Relaxed structures: Cr(110) on TiO2-ended SrTiO3(001) (cubic perovskite structure)

The metal film is strained to fit the substrate, and the learned potential PET-MAD placed it. DFT then relaxed the substrate's upper half and the film's two nearest planes, with the rest of the film rigid.

The substrate's slab alone (45 O, 15 Sr and 15 Ti atoms), relaxed in r2SCAN+rVV10:
75
Lattice="3.8971 7.7941 0 -7.7941 3.8971 0 0 0 28.7141" pbc="T T F"
O -1.949 1.949 5.5
O -5.846 5.846 5.5
O -1.949 5.846 5.5
O 1.948 5.846 5.5
O -1.949 9.743 5.5
Sr -7.793 3.898 5.688
Sr -3.896 3.898 5.688
Sr 0.001 3.898 5.688
Sr -3.896 7.795 5.688
Sr 0.001 7.795 5.688
O -3.897 1.949 7.447
Ti -1.947 1.949 7.401
O 0 1.949 7.447
O -5.844 3.897 7.447
O -1.947 3.897 7.447
Ti -5.844 5.846 7.401
O -3.897 5.846 7.447
Ti -1.947 5.846 7.401
O 0 5.846 7.447
Ti 1.95 5.846 7.401
O -5.844 7.794 7.447
O -1.947 7.794 7.447
O 1.95 7.794 7.447
O -3.897 9.743 7.447
Ti -1.947 9.743 7.401
Sr 0 0 9.417
O -1.949 1.948 9.417
Sr -3.897 3.897 9.417
Sr 0 3.897 9.417
O -5.846 5.846 9.417
O -1.949 5.846 9.417
O 1.949 5.846 9.417
Sr -3.897 7.794 9.417
Sr 0 7.794 9.417
O -1.949 9.743 9.417
Ti -1.968 1.969 11.331
Ti -5.865 5.866 11.331
Ti -1.968 5.866 11.33
Ti 1.929 5.866 11.331
Ti -1.968 9.763 11.331
O 0.01 1.935 11.351
O -5.833 3.887 11.351
O -1.936 3.887 11.351
O -3.887 5.833 11.352
O 0.01 5.833 11.351
O -5.833 7.784 11.352
O -1.936 7.784 11.353
O 1.961 7.784 11.352
O -3.888 9.73 11.352
O 0.01 9.729 11.352
O -1.935 1.936 13.313
O -5.833 5.831 13.314
O -1.935 5.831 13.315
O 1.959 5.831 13.314
O -1.936 9.733 13.313
Sr -0.018 0.019 13.422
Sr -3.915 3.916 13.422
Sr -0.017 3.915 13.421
Sr -3.914 7.812 13.421
Sr -0.018 7.813 13.423
Ti -1.995 1.996 15.149
Ti -1.996 9.79 15.149
O 0.041 1.911 15.242
O -5.811 3.857 15.243
O -1.913 3.856 15.242
O -3.859 5.81 15.243
O 0.038 5.81 15.244
Ti -5.893 5.893 15.151
Ti -1.993 5.891 15.151
Ti 1.903 5.89 15.15
O -5.812 7.755 15.241
O -1.913 7.755 15.238
O 1.984 7.754 15.239
O -3.859 9.706 15.24
O 0.04 9.707 15.239

The substrate's slab alone (45 O, 15 Sr and 15 Ti atoms), relaxed in r2SCAN+rVV10:
75
Lattice="3.8971 7.7941 0 -7.7941 3.8971 0 0 0 28.7141" pbc="T T F"
O -1.949 1.949 5.5
O -5.846 5.846 5.5
O -1.949 5.846 5.5
O 1.948 5.846 5.5
O -1.949 9.743 5.5
Sr -7.793 3.898 5.688
Sr -3.896 3.898 5.688
Sr 0.001 3.898 5.688
Sr -3.896 7.795 5.688
Sr 0.001 7.795 5.688
O -3.897 1.949 7.447
Ti -1.947 1.949 7.401
O 0 1.949 7.447
O -5.844 3.897 7.447
O -1.947 3.897 7.447
Ti -5.844 5.846 7.401
O -3.897 5.846 7.447
Ti -1.947 5.846 7.401
O 0 5.846 7.447
Ti 1.95 5.846 7.401
O -5.844 7.794 7.447
O -1.947 7.794 7.447
O 1.95 7.794 7.447
O -3.897 9.743 7.447
Ti -1.947 9.743 7.401
Sr 0 0 9.417
O -1.949 1.948 9.417
Sr -3.897 3.897 9.417
Sr 0 3.897 9.417
O -5.846 5.846 9.417
O -1.949 5.846 9.417
O 1.949 5.846 9.417
Sr -3.897 7.794 9.417
Sr 0 7.794 9.417
O -1.949 9.743 9.417
Ti -1.934 1.935 11.333
Ti -5.831 5.833 11.333
Ti -1.934 5.833 11.333
Ti 1.963 5.833 11.333
Ti -1.934 9.73 11.333
O -3.904 1.956 11.353
O -0.007 1.956 11.353
O -5.855 3.903 11.353
O -1.958 3.903 11.353
O 1.94 3.903 11.353
O -3.904 5.854 11.353
O -0.007 5.853 11.353
O -1.958 7.8 11.353
O 1.94 7.8 11.353
O -3.904 9.751 11.353
O -1.961 1.96 13.315
O -5.858 5.858 13.315
O -1.961 5.858 13.315
O 1.936 5.858 13.315
O -1.961 9.755 13.315
Sr -3.88 3.88 13.422
Sr 0.018 3.88 13.422
Sr -3.88 7.777 13.422
Sr 0.018 7.777 13.422
Sr -3.88 11.674 13.422
Ti -1.9 1.9 15.153
O -3.938 1.986 15.244
O -0.041 1.986 15.244
O -5.883 3.938 15.244
O -1.986 3.938 15.244
O 1.911 3.938 15.244
Ti -5.797 5.797 15.153
Ti -1.9 5.797 15.153
Ti 1.997 5.797 15.153
O -3.938 5.883 15.244
O -0.041 5.883 15.244
O -1.986 7.835 15.244
O 1.911 7.835 15.244
Ti -1.9 9.694 15.153
O -3.938 9.78 15.244

The strained film alone (48 Cr atoms), relaxed in r2SCAN+rVV10:
48
Lattice="3.8971 7.7941 0 -7.7941 3.8971 0 0 0 28.7141" pbc="T T F"
Cr -1.142 1.618 17.565
Cr -3.74 2.917 17.565
Cr 1.131 2.917 17.565
Cr -6.338 4.216 17.565
Cr -1.467 4.216 17.565
Cr -4.065 5.515 17.565
Cr 0.807 5.515 17.565
Cr -1.792 6.814 17.565
Cr 3.08 6.814 17.565
Cr -4.39 8.113 17.565
Cr 0.482 8.113 17.565
Cr -2.116 9.412 17.565
Cr 0.157 0.968 19.63
Cr -2.441 2.267 19.63
Cr -5.039 3.566 19.63
Cr -0.168 3.566 19.63
Cr -2.766 4.865 19.63
Cr 2.105 4.865 19.63
Cr -5.364 6.164 19.63
Cr -0.493 6.164 19.63
Cr -3.091 7.463 19.63
Cr 1.781 7.463 19.63
Cr -0.817 8.762 19.63
Cr -3.416 10.061 19.63
Cr -1.142 1.618 21.701
Cr -3.74 2.917 21.701
Cr 1.131 2.917 21.701
Cr -6.338 4.216 21.701
Cr -1.467 4.216 21.701
Cr -4.065 5.515 21.701
Cr 0.806 5.515 21.701
Cr -1.792 6.814 21.701
Cr 3.08 6.814 21.701
Cr -4.39 8.113 21.701
Cr 0.481 8.113 21.701
Cr -2.116 9.412 21.701
Cr 0.157 0.968 23.784
Cr -2.441 2.267 23.784
Cr -5.039 3.566 23.784
Cr -0.168 3.566 23.784
Cr -2.766 4.865 23.784
Cr 2.105 4.865 23.784
Cr -5.364 6.164 23.784
Cr -0.493 6.164 23.784
Cr -3.091 7.463 23.784
Cr 1.78 7.463 23.784
Cr -0.818 8.762 23.784
Cr -3.416 10.061 23.784
